Relaxed structures: P6/mmm YB2(11-20) on P-6m2 TaN(10-10)

3 cells of YB2(11-20) on 8 of TaN(10-10), with [1-100] along [0001]; the film is strained by +1.2% and +0.9% in the plane and −0.2% along its normal. The learned potential PET-MAD placed the film on the substrate, for up to three pairs of terminations. DFT then relaxed up to 6 Å on each side of the interface, with the rest of the substrate held and the rest of the film rigid, and the same atoms of each slab alone.

The interface (42 B, 40 N, 40 Ta and 21 Y atoms), relaxed in r2SCAN+rVV10:
143
Lattice="5.7615 0 0 0 11.722 0 0 0 35.84" pbc="T T F"
Ta 0.001 0.002 6.612
Ta 2.881 0.002 6.612
Ta 0.001 2.932 6.612
Ta 2.881 2.932 6.612
Ta 0.001 5.863 6.612
Ta 2.881 5.863 6.612
Ta 0.001 8.793 6.612
Ta 2.881 8.793 6.612
N 1.439 1.467 7.447
N 4.32 1.467 7.447
N 1.439 4.397 7.447
N 4.32 4.397 7.447
N 1.439 7.328 7.447
N 4.32 7.328 7.447
N 1.439 10.258 7.447
N 4.32 10.258 7.447
Ta 0.002 1.466 9.131
Ta 2.883 1.466 9.131
Ta 0.002 4.396 9.131
Ta 2.883 4.396 9.131
Ta 0.002 7.327 9.131
Ta 2.883 7.327 9.131
Ta 0.002 10.257 9.131
Ta 2.883 10.257 9.131
N 1.438 2.929 9.981
N 4.319 2.929 9.981
N 1.438 5.86 9.981
N 4.319 5.86 9.981
N 1.438 8.79 9.981
N 4.319 8.79 9.981
N 1.438 11.721 9.981
N 4.319 11.721 9.981
Ta 0 0 11.664
Ta 2.881 0 11.664
Ta 0 2.93 11.664
Ta 2.881 2.93 11.664
Ta 0 5.861 11.664
Ta 2.881 5.861 11.664
Ta 0 8.791 11.664
Ta 2.881 8.791 11.664
N 1.44 1.465 12.51
N 4.321 1.465 12.51
N 1.44 4.396 12.51
N 4.321 4.396 12.51
N 1.44 7.326 12.51
N 4.321 7.326 12.51
N 1.44 10.257 12.51
N 4.321 10.257 12.51
Ta 0 1.469 14.19
Ta 2.881 1.47 14.238
Ta 0 4.393 14.19
Ta 2.881 4.391 14.238
Ta 0 7.325 14.182
Ta 2.881 7.326 14.221
Ta 0 10.258 14.181
Ta 2.881 10.258 14.221
N 1.458 0.013 15.045
N 4.304 0.013 15.045
N 1.458 5.848 15.045
N 4.304 5.848 15.045
N 1.457 8.792 15.041
N 4.304 8.792 15.041
N 1.474 2.931 15.078
N 4.287 2.931 15.078
Ta 0 0.004 16.648
Ta 0 2.931 16.642
Ta 0 5.857 16.649
Ta 0 8.792 16.68
Ta 2.881 2.931 16.881
Ta 2.881 5.883 16.855
Ta 2.881 8.792 16.86
Ta 2.881 11.7 16.855
N 1.371 7.293 17.393
N 4.391 7.293 17.393
N 1.371 10.291 17.393
N 4.391 10.291 17.393
N 1.432 1.453 17.694
N 4.33 1.453 17.694
N 1.432 4.409 17.694
N 4.33 4.409 17.694
B 1.988 1.135 19.185
B 3.777 1.135 19.186
B 1.987 4.728 19.185
B 3.776 4.728 19.185
Y 0.001 2.932 19.319
Y 0.001 6.97 19.34
Y 0.001 10.617 19.34
B 2.089 8.793 19.688
B 3.675 8.793 19.688
B 0.961 0.986 20.776
B 4.803 0.986 20.777
B 0.961 4.878 20.776
B 4.803 4.878 20.776
Y 2.882 2.932 20.915
Y 2.882 6.722 20.887
Y 2.882 10.864 20.888
B 0.969 8.793 20.956
B 4.795 8.793 20.956
B 1.913 0.985 22.492
B 3.85 0.985 22.492
Y 0.001 2.932 22.47
B 1.913 4.879 22.492
B 3.85 4.879 22.492
Y 0.001 6.817 22.524
Y 0.001 10.769 22.524
B 1.925 8.793 22.558
B 3.839 8.793 22.558
B 0.967 0.979 24.133
B 4.797 0.978 24.134
Y 2.881 2.932 24.133
B 0.967 4.886 24.133
B 4.797 4.885 24.134
Y 2.881 6.839 24.133
B 0.967 8.793 24.133
B 4.797 8.793 24.134
Y 2.881 10.747 24.133
B 1.921 0.979 25.746
B 3.842 0.978 25.743
B 1.921 4.886 25.746
B 3.842 4.886 25.743
B 1.921 8.793 25.746
B 3.842 8.793 25.743
Y 0.002 2.933 25.808
Y 0.002 6.84 25.808
Y 0.002 10.747 25.808
Y 2.882 2.932 27.388
Y 2.882 6.839 27.388
Y 2.882 10.746 27.388
B 0.928 0.979 27.463
B 4.841 0.976 27.465
B 0.928 4.886 27.463
B 4.841 4.883 27.465
B 0.928 8.793 27.463
B 4.841 8.791 27.465
B 2.048 0.978 28.814
B 3.714 0.982 28.81
B 2.048 4.886 28.814
B 3.714 4.889 28.81
B 2.048 8.793 28.814
B 3.714 8.796 28.81
Y 0.006 2.935 29.23
Y 0.006 6.843 29.23
Y 0.006 10.75 29.23

The strained slab of P6/mmm YB2(11-20) alone (42 B and 21 Y atoms), relaxed in r2SCAN+rVV10:
63
Lattice="5.7615 0 0 0 11.722 0 0 0 24" pbc="T T F"
Y 0.003 2.934 6.966
Y 0.003 6.841 6.966
Y 0.003 10.748 6.966
B 2.066 0.98 7.361
B 3.699 0.98 7.362
B 2.066 4.887 7.361
B 3.699 4.887 7.362
B 2.066 8.794 7.361
B 3.699 8.794 7.362
B 0.926 0.98 8.687
B 4.84 0.979 8.687
B 0.926 4.887 8.687
B 4.84 4.886 8.687
B 0.926 8.794 8.687
B 4.84 8.794 8.687
Y 2.883 2.933 8.772
Y 2.883 6.84 8.772
Y 2.883 10.748 8.772
B 1.923 0.979 10.399
B 3.842 0.98 10.399
Y 0.002 2.933 10.351
B 1.923 4.887 10.399
B 3.842 4.887 10.399
Y 0.002 6.84 10.351
B 1.923 8.794 10.399
B 3.842 8.794 10.399
Y 0.002 10.748 10.351
B 0.967 0.98 11.999
B 4.798 0.979 12
Y 2.882 2.933 11.999
B 0.967 4.887 11.999
B 4.798 4.886 12
Y 2.882 6.84 11.999
B 0.967 8.794 11.999
B 4.798 8.794 12
Y 2.882 10.748 11.999
B 1.922 0.98 13.612
B 3.843 0.979 13.609
B 1.922 4.887 13.612
B 3.843 4.887 13.609
B 1.922 8.794 13.612
B 3.843 8.794 13.609
Y 0.002 2.934 13.673
Y 0.002 6.841 13.673
Y 0.002 10.748 13.673
B 0.928 0.98 15.329
B 4.842 0.977 15.331
Y 2.883 2.933 15.254
B 0.928 4.887 15.329
B 4.842 4.885 15.331
Y 2.883 6.84 15.254
B 0.928 8.794 15.329
B 4.842 8.792 15.331
Y 2.883 10.748 15.254
B 2.049 0.98 16.68
B 3.715 0.983 16.675
B 2.049 4.887 16.68
B 3.715 4.89 16.675
B 2.049 8.794 16.68
B 3.715 8.797 16.675
Y 0.007 2.937 17.095
Y 0.007 6.844 17.095
Y 0.007 10.751 17.095
